Relaxed crystal structures

CaMgAg2 (Fm-3m), relaxed in r2SCAN:
{"group": "Fm-3m", "cell": {"a": 7.024}, "sites": [["Ca", "4a", 0, 0, 0], ["Mg", "4b", 0.5, 0.5, 0.5], ["Ag", "8c", 0.25, 0.25, 0.25]]}

CaMgAg2 (P4/mmm), relaxed in r2SCAN:
{"group": "P4/mmm", "cell": {"a": 3.508, "c": 6.997}, "sites": [["Ca", "1a", 0, 0, 0], ["Mg", "1b", 0, 0, 0.5], ["Ag", "2h", 0.5, 0.5, 0.2875]]}

CaMg2Ag4 (I4/mmm), relaxed in r2SCAN:
{"group": "I4/mmm", "cell": {"a": 7.099, "c": 5.636}, "sites": [["Ca", "2a", 0, 0, 0], ["Mg", "4d", 0, 0.5, 0.25], ["Ag", "8h", 0.3037, 0.3037, 0]]}

CaMg2Pd4 (I4/mmm), relaxed in r2SCAN:
{"group": "I4/mmm", "cell": {"a": 6.717, "c": 5.51}, "sites": [["Ca", "2a", 0, 0, 0], ["Mg", "4d", 0, 0.5, 0.25], ["Pd", "8h", 0.2977, 0.2977, 0]]}

CaMgPd5 (I-4m2), relaxed in r2SCAN:
{"group": "I-4m2", "cell": {"a": 6.785, "c": 5.218}, "sites": [["Ca", "2a", 0, 0, 0], ["Mg", "2c", 0, 0.5, 0.25], ["Pd", "2d", 0, 0.5, 0.75], ["Pd", "8g", 0.301, 0.301, 0]]}

CaMgAg6 (P4/mmm), relaxed in r2SCAN:
{"group": "P4/mmm", "cell": {"a": 4.236, "c": 8.434}, "sites": [["Ca", "1a", 0, 0, 0], ["Mg", "1b", 0, 0, 0.5], ["Ag", "1c", 0.5, 0.5, 0], ["Ag", "1d", 0.5, 0.5, 0.5], ["Ag", "4i", 0, 0.5, 0.2645]]}

CaMgAg4 (Cmmm), relaxed in r2SCAN:
{"group": "Cmmm", "cell": {"a": 5.661, "b": 9.546, "c": 4.649}, "sites": [["Ca", "2a", 0, 0, 0], ["Mg", "2c", 0.5, 0, 0.5], ["Ag", "4i", 0, 0.3368, 0], ["Ag", "4f", 0.25, 0.25, 0.5]]}

CaMgIn2 (Fm-3m), relaxed in HSE06:
{"group": "Fm-3m", "cell": {"a": 7.427}, "sites": [["Ca", "4a", 0, 0, 0], ["Mg", "4b", 0.5, 0.5, 0.5], ["In", "8c", 0.25, 0.25, 0.25]]}
